Relaxed structures: amorphous Ge27Si20Te53

A learned potential made each cell by melting and quenching, and set its density. DFT then relaxed only the atoms.

A cell of the glass (Ge22Si16Te43), relaxed in r2SCAN-D3:
81
Lattice="13.8612 0 0 0 13.8612 0 0 0 13.8612" pbc="T T T"
Ge 2.455 3.279 0.118
Ge 4.232 1.311 0.336
Te 1.127 9.809 0.332
Te 8.444 0.415 0.43
Ge 12.493 1.898 0.403
Te 10.156 10.253 0.417
Te 3.344 6.87 0.491
Te 5.402 10.556 0.779
Si 4.996 5.059 1.079
Te 1.854 13.468 1.138
Si 13.529 8.059 1.2
Si 6.213 0.462 1.631
Ge 9.886 12.561 1.866
Te 6.886 6.598 1.982
Si 4.954 8.34 1.964
Si 11.408 8.733 1.979
Te 0.238 3.293 2.129
Ge 11.6 0.587 2.41
Si 6.099 12.211 2.637
Te 10.575 6.41 2.732
Ge 0.308 0.709 3.017
Te 4.139 3.683 2.999
Si 6.266 2.23 3.249
Te 8.297 3.614 3.211
Te 0.737 7.041 3.34
Te 11.993 10.389 3.774
Te 8.284 11.755 3.795
Te 4.015 12.071 4.097
Si 12.423 5.874 4.342
Ge 10.518 1.83 4.411
Te 4.438 8.362 4.358
Ge 6.093 6.102 4.621
Si 13.682 8.94 4.934
Ge 12.335 3.543 5.044
Si 1.361 0.866 5.322
Si 3.722 0.262 5.567
Te 5.775 1.696 5.673
Te 1.591 10.353 5.759
Te 1.012 3.313 5.931
Te 8.134 7.266 5.988
Te 12.237 7.355 6.428
Te 11.385 13.802 6.362
Te 10.922 4.352 7.147
Ge 0.092 13.459 7.088
Te 7.666 12.55 7.167
Te 4.488 5.845 7.712
Te 3.622 13.729 8.073
Ge 13.191 5.389 8.241
Ge 6.93 6.777 8.182
Te 4.67 10.113 8.171
Ge 0.372 11.138 8.173
Te 11.703 10.29 8.498
Ge 11.17 1.597 8.553
Si 5.718 12.352 8.801
Ge 9.411 11.591 8.918
Te 0.006 1.399 9.141
Te 1.567 7.892 9.422
Si 6.386 8.779 9.381
Te 8.079 5.048 9.769
Si 3.513 6.361 9.978
Te 11.594 6.787 10.036
Ge 10.048 13.703 10.04
Te 7.773 1.023 10.551
Te 8.22 9.943 10.629
Ge 5.012 2.943 10.672
Te 2.599 4.215 10.931
Te 1.363 11.601 10.959
Si 13.62 7.975 11.242
Ge 6.271 12.731 11.236
Ge 0.015 13.764 11.343
Te 5.173 7.797 11.391
Te 4.029 0.537 11.634
Ge 7.285 5.943 12.173
Ge 13.14 10.287 12.185
Te 11.459 13.261 12.222
Te 11.075 3.08 12.288
Si 11.35 5.577 12.294
Ge 0.84 1.318 13.227
Te 13.729 6.159 13.215
Te 9.66 7.143 13.171
Te 6.088 3.429 13.28

A cell of the glass (Ge21Si16Te42), relaxed in r2SCAN-D3:
79
Lattice="13.7467 0 0 0 13.7467 0 0 0 13.7467" pbc="T T T"
Te 6.947 12.886 0.246
Te 11.089 13.605 0.316
Ge 13.463 0.935 0.511
Ge 13.135 3.508 0.489
Te 10.169 5.975 0.693
Ge 0.063 6.829 0.733
Te 12.577 9.194 0.774
Te 3.878 1.382 0.882
Te 2.589 7.669 1.314
Te 8.857 9.657 1.265
Si 10.697 8.072 2.008
Te 5.536 4.852 2.287
Si 5.492 13.713 2.262
Si 3.799 3.11 2.683
Te 0.604 13.461 2.706
Te 1.396 4.196 2.76
Ge 6.761 8.758 3.204
Ge 2.313 6.593 3.622
Te 4.395 11.925 3.693
Te 7.002 1.3 3.756
Te 10.82 1.563 4.012
Te 8.138 6.64 4.208
Si 11.198 8.026 4.331
Te 8.498 10.593 4.253
Ge 4.56 5.982 4.432
Si 13.241 1.096 4.507
Te 13.228 9.547 4.604
Te 11.841 5.576 4.657
Si 3.528 2.293 4.867
Ge 1.165 2.8 5.008
Si 1.069 7.77 5.342
Ge 5.286 8.172 5.426
Ge 3.844 -0.001 5.544
Ge 9.283 8.497 5.721
Ge 7.545 13.079 5.776
Si 4.524 4.147 5.956
Te 2.934 9.227 6.191
Ge 9.864 0.544 6.299
Si 13.437 6.224 6.501
Si 13.34 13.646 6.517
Te 11.342 12.13 6.693
Te 6.83 3.652 6.837
Si 0.961 4.305 6.871
Te 1.919 12.853 7.111
Te 5.545 0.104 7.569
Te 3.104 5.376 7.658
Te 10.692 2.457 8.036
Te 5.892 7.6 8.108
Ge 5.241 11.156 8.215
Si 12.787 1.226 8.404
Te 11.89 6.723 8.415
Ge 8.596 8.475 8.379
Te 7.877 11.058 8.556
Si 6.585 5.218 8.779
Te 0.876 2.891 9.01
Te 0.446 10.078 9.003
Te 8.78 5.204 10.002
Si 12.733 8.384 10.186
Te 12.675 13.29 10.397
Te 5.106 4.079 10.522
Te 8.683 0.227 10.556
Si 4.331 11.595 10.559
Te 10.538 9.415 10.816
Ge 2.342 10.14 10.856
Te 3.311 0.161 11.023
Ge 0.004 4.662 11.087
Te 2.81 7.607 11.289
Ge 10.842 0.945 11.738
Te 11.398 3.6 11.949
Si 7.103 4.816 11.889
Ge 0.292 7.16 11.897
Ge 6.586 1.165 11.969
Ge 1.016 13.466 12.305
Te 5.736 10.764 12.618
Te 6.543 7.122 12.75
Te 1.707 3.682 12.823
Ge 9.096 7.934 12.919
Te 1.278 11.005 13.068
Te 7.807 3.041 13.521

A cell of the glass (Ge22Si16Te43), relaxed in r2SCAN-D3:
81
Lattice="13.8612 0 0 0 13.8612 0 0 0 13.8612" pbc="T T T"
Te 9.106 9.571 0.221
Te 3.196 5.543 0.425
Ge 9.04 3.106 0.458
Te 13.228 3.553 0.61
Ge 10.922 4.684 0.978
Te 13.858 7.26 1.402
Si 1.642 9.09 1.738
Te 5.505 1.142 1.791
Ge 5.56 8.692 1.82
Te 5.536 11.296 1.753
Te 12.32 11.682 2.057
Ge 8.012 1.727 2.283
Si 10.611 9.786 2.323
Te 9.222 13.293 2.478
Te 2.281 12.857 2.615
Ge 0.477 0.999 2.689
Si 3.349 5.667 2.924
Si 0.746 10.935 2.87
Te 7.623 7.718 3.056
Ge 12.062 8.025 3.123
Te 10.864 5.707 3.395
Si 7.384 11.849 3.392
Te 3.448 8.217 3.459
Ge 4.622 2.324 3.938
Te 5.504 4.761 3.856
Si 8.71 9.895 3.862
Ge 2.143 2.253 4.044
Te 1.329 4.713 4.051
Te 8.676 3.059 4.403
Te 12.829 0.857 4.901
Si 12.932 8.731 5.317
Te 1.075 10.291 5.26
Si 6.455 12.816 5.368
Ge 5.782 1.266 5.849
Si 9.332 9.521 6.168
Te 4.855 11.029 6.152
Ge 1.155 1.599 6.338
Te 11.582 10.6 6.33
Te 9.71 7.004 6.393
Te 13.706 6.766 6.647
Te 5.424 7.079 6.572
Te 8.609 13.129 6.732
Ge 8.036 2.033 6.816
Ge 11.982 3.253 6.947
Ge 6.995 5.164 7.559
Te 3.966 1.563 7.719
Te 0.612 3.622 7.97
Te 11.5 0.876 8.227
Si 8.261 9.943 8.237
Si 6.458 8.466 8.344
Ge 0.208 0.358 8.482
Si 10.903 7.201 8.649
Ge 5.476 3.497 8.849
Te 4.839 11.953 8.782
Ge 13.248 8.118 8.985
Te 0.611 11.662 9.042
Te 10.563 4.698 9.124
Ge 7.716 12.18 9.201
Te 3.022 8.173 9.822
Si 9.326 8.544 9.843
Si 5.076 9.629 9.802
Te 7.311 6.608 10.007
Te 7.414 2.315 10.113
Te 10.534 12.19 10.558
Te 0.257 6.094 10.654
Te 3.869 4.16 10.932
Te 0.533 1.62 11.009
Si 13.025 11.735 11.064
Si 11.979 4.981 11.197
Ge 4.733 6.695 11.179
Ge 10.302 9.857 11.755
Te 6.256 10.074 11.905
Ge 12.281 2.826 12.175
Te 12.854 9.469 12.154
Ge 5.768 2.586 12.326
Te 10.115 1.433 12.587
Te 10.57 6.322 12.81
Te 0.228 13.297 12.755
Te 2.703 9.741 13.435
Ge 4.508 7.785 13.51
Te 7.028 4.596 13.629

A cell of the glass (Ge22Si16Te43), relaxed in r2SCAN-D3:
81
Lattice="13.8612 0 0 0 13.8612 0 0 0 13.8612" pbc="T T T"
Ge 11.811 2.704 0.289
Ge 13.321 5.934 0.289
Ge 0.823 8.089 0.36
Si 6.177 6.569 0.642
Te 10.47 11.146 0.641
Te 10.75 5.277 0.801
Ge 8.544 0.694 1.415
Te 0.738 3.883 1.357
Te 4.15 5.275 1.546
Si 2.066 11.439 1.719
Ge 8.234 7.436 1.975
Te 13.711 12.623 1.963
Te 2.822 1.195 2.127
Te 7.046 2.818 2.264
Te 2.091 9.027 2.543
Te 10.956 1.422 2.604
Te 6.841 9.625 2.808
Te 5.722 12.83 3.057
Si 5.124 1.43 3.151
Ge 10.664 4.064 3.318
Si 3.19 12.756 3.253
Te 11.25 8.482 3.528
Ge 13.243 4.045 3.67
Te 8.014 6.117 4.448
Te 0.129 1.903 4.962
Te 0.2 6.19 4.986
Te 12.595 10.298 5.142
Ge 7.899 9.801 5.199
Te 4.341 6.167 5.252
Si 9.512 7.921 5.267
Ge 1.319 9.505 5.29
Te 2.115 12.242 5.492
Te 8.743 12.36 5.49
Te 4.734 2.024 5.587
Ge 2.259 2.83 6.102
Si 2.194 5.256 6.193
Te 10.237 3.232 6.493
Te 5.643 9.499 6.734
Si 5.576 6.958 7.303
Te 10.676 7.366 7.426
Te 12.048 12.924 7.773
Si 9.423 5.226 7.882
Si 8.372 12.789 7.946
Te 0.715 8.407 8.27
Ge 1.913 6.105 8.428
Te 2.171 1.748 8.481
Si 7.239 5.745 8.515
Te 5.914 13.168 8.542
Te 8.66 10.315 8.739
Ge 11.186 2.483 8.823
Te 6.011 3.505 8.758
Ge 10.142 0.206 9.155
Te 4.169 6.977 9.431
Ge 5.972 10.487 9.434
Te 1.757 11.94 9.406
Ge 13.763 2.602 9.531
Si 13.154 12.074 9.843
Te 10.238 4.487 10.168
Si 0.902 4.767 10.192
Ge 2.114 9.419 10.366
Te 12.207 9.748 10.385
Ge 7.034 7.221 10.628
Ge 6.949 0.252 11.042
Si 9.814 10.096 10.991
Ge 5.186 3.64 11.222
Te 13.349 6.391 11.519
Si 10.296 13.716 11.562
Si 12.592 13.294 11.751
Te 0.182 1.48 11.923
Te 9.409 7.802 11.867
Te 2.721 4.478 12.013
Te 4.78 1.292 12.155
Te 7.066 5.134 12.429
Si 9.263 11.802 12.421
Ge 0.721 10.018 12.534
Te 6.76 11.863 12.565
Te 9.344 1.866 12.798
Te 2.723 11.703 13.187
Te 4.957 8.454 13.282
Ge 12.907 11.668 13.548
Ge 2.964 6.814 13.667

A cell of the glass (Ge21Si16Te42), relaxed in r2SCAN-D3:
79
Lattice="13.7467 0 0 0 13.7467 0 0 0 13.7467" pbc="T T T"
Te 1.174 6.187 0.052
Te 13.232 12.656 0.153
Ge 4.872 8.055 0.33
Ge 1.636 0.443 0.604
Te 11.133 0.867 0.614
Te 8.731 4.951 0.826
Ge 8.224 1.089 0.87
Si 7.74 12.402 1.337
Si 0.7 2.546 1.456
Ge 10.221 6.987 1.56
Ge 8.643 8.875 1.628
Te 9.943 11.139 1.568
Te 13.486 9.196 1.798
Ge 12.315 2.134 2.64
Te 2.438 12.646 2.634
Te 4.379 7.194 2.792
Ge 13.442 11.722 2.766
Te 2.691 3.183 2.872
Te 6.132 11.426 3.113
Si 8.417 2.056 3.216
Si 10.428 3.387 3.614
Te 6.554 3.716 3.768
Ge 10.55 5.839 3.768
Ge 7.771 9.488 3.839
Ge 0.335 8.209 4.092
Ge 2.641 0.975 4.274
Te 13.135 5.743 4.278
Si 2.731 8.131 4.477
Te 12.314 0.363 4.669
Te 8.58 0.199 4.947
Te 9.91 10.205 5.146
Te 4.947 0.448 5.455
Si 0.749 0.997 5.718
Te 6.861 7.828 5.671
Te 3.436 10.143 5.81
Te 2.934 6.013 5.863
Ge 9.217 5.65 6.002
Te 10.891 3.33 6.217
Ge 7.331 3.873 6.239
Te 13.21 9.502 6.215
Ge 8.725 1.9 6.878
Si 8.69 8.982 7.011
Te 0.943 3.062 7.157
Si 1.658 9.287 7.441
Te 1.328 13.036 7.46
Si 4.572 1.624 7.645
Te 5.213 4.069 7.827
Te 11.431 12.266 7.802
Si 2.35 7.125 8.056
Te 9.97 7.072 8.077
Si 2.365 1.373 8.437
Te 7.483 10.594 8.535
Ge 8.524 0.818 9.134
Si 9.322 12.271 9.101
Te 0.614 5.751 9.363
Te 5.84 0.439 9.533
Te 4.33 7.577 9.581
Te 1.384 10.494 9.665
Te 11.599 2.048 10.007
Ge 12.418 13.148 10.234
Te 7.898 4.005 10.638
Te 2.097 1.778 10.915
Ge 5.32 2.828 10.957
Si 2.548 8.667 10.977
Ge 9.289 1.651 11.384
Si 0.767 7.221 11.432
Te 10.179 12.08 11.449
Te 7.95 7.911 11.599
Te 12.38 8.483 11.844
Te 11.747 4.182 12.507
Si 7.416 5.626 12.535
Ge 3.451 13.709 12.514
Te 6.658 11.562 12.935
Ge 0.612 3.686 12.968
Te 3.192 9.811 13.088
Te 4.954 5.538 13.269
Te 5.391 1.724 13.522
Si 7.022 9.141 13.613
Ge 12.178 6.536 13.656

A cell of the glass (Ge22Si16Te42), relaxed in r2SCAN-D3:
80
Lattice="13.7942 0 0 0 13.7942 0 0 0 13.7942" pbc="T T T"
Te 6.088 8.801 0.135
Ge 13.107 9.171 0.167
Te 13.045 4.949 0.286
Ge 4.344 13.351 0.628
Ge 7.034 6.314 0.809
Te 6.254 1.953 1
Te 10.833 8.381 1.231
Si 0.668 10.704 1.528
Te 11.421 12.685 1.632
Si 10.13 1.171 1.949
Te 7.214 11.862 2.204
Ge 0.404 13.299 2.304
Si 7.843 0.544 2.488
Ge 8.723 4.131 2.841
Ge 12.005 6.432 2.844
Te 0.948 6.679 3.05
Te 3.388 13.574 3.144
Te 13.774 2.268 3.218
Te 8.286 6.742 3.175
Ge 1.588 9.185 3.179
Te 4.243 9.154 3.572
Te 4.484 3.994 3.742
Ge 5.031 11.68 3.73
Si 11.432 1.912 3.879
Si 6.926 3.571 4.38
Te 9.923 10.071 4.612
Ge 11.886 8.299 4.746
Ge 13.718 12.616 4.764
Te 7.292 1.067 4.883
Te 10.399 3.905 4.951
Te 0.314 9.994 5.417
Te 11.215 13.481 5.464
Si 4.455 4.568 6.176
Te 5.038 12.136 6.316
Te 2.78 6.442 6.6
Te 6.923 4.726 6.654
Te 1.265 13.697 6.719
Ge 4.509 9.576 6.776
Si 9.771 9.268 6.943
Te 11.258 7.297 7.147
Te 13.252 3.87 7.201
Te 7.288 8.78 7.454
Te 3.557 2.908 7.86
Ge 7.498 11.48 7.907
Si 1.739 4.634 8.026
Ge 11.831 12.884 8.138
Ge 0.331 11.737 8.368
Te 10.152 10.922 8.879
Te 8.65 1.239 9.006
Ge 3.552 13.161 8.965
Te 3.596 10.445 9.427
Ge 12.394 3.031 9.529
Si 11.124 0.904 9.656
Te 5.179 7.062 9.897
Ge 6.175 10.859 10.054
Si 1.509 5.391 10.211
Te 10.63 4.771 10.34
Te 1.067 13.597 10.302
Te 0.033 7.4 10.402
Te 0.67 3.201 11.129
Si 7.67 0.518 11.248
Te 9.167 8.077 11.155
Te 5.379 13.171 11.263
Te 7.187 4.342 11.433
Si 3.526 5.838 11.384
Ge 6.646 8.712 11.413
Te 4.524 3.545 11.892
Te 12.386 10.633 11.906
Si 10.966 0.452 12.019
Te 9.082 12.523 12.269
Si 7.804 2.284 12.779
Ge 10.723 4.673 12.94
Si 1.122 13.178 12.894
Ge 0.326 7.129 12.976
Si 12.559 12.854 13.087
Ge 9.257 6.731 13.426
Te 2.407 11.036 13.435
Ge 10.119 2.27 13.505
Te 2.873 7 13.527
Te 2.384 1.373 13.736
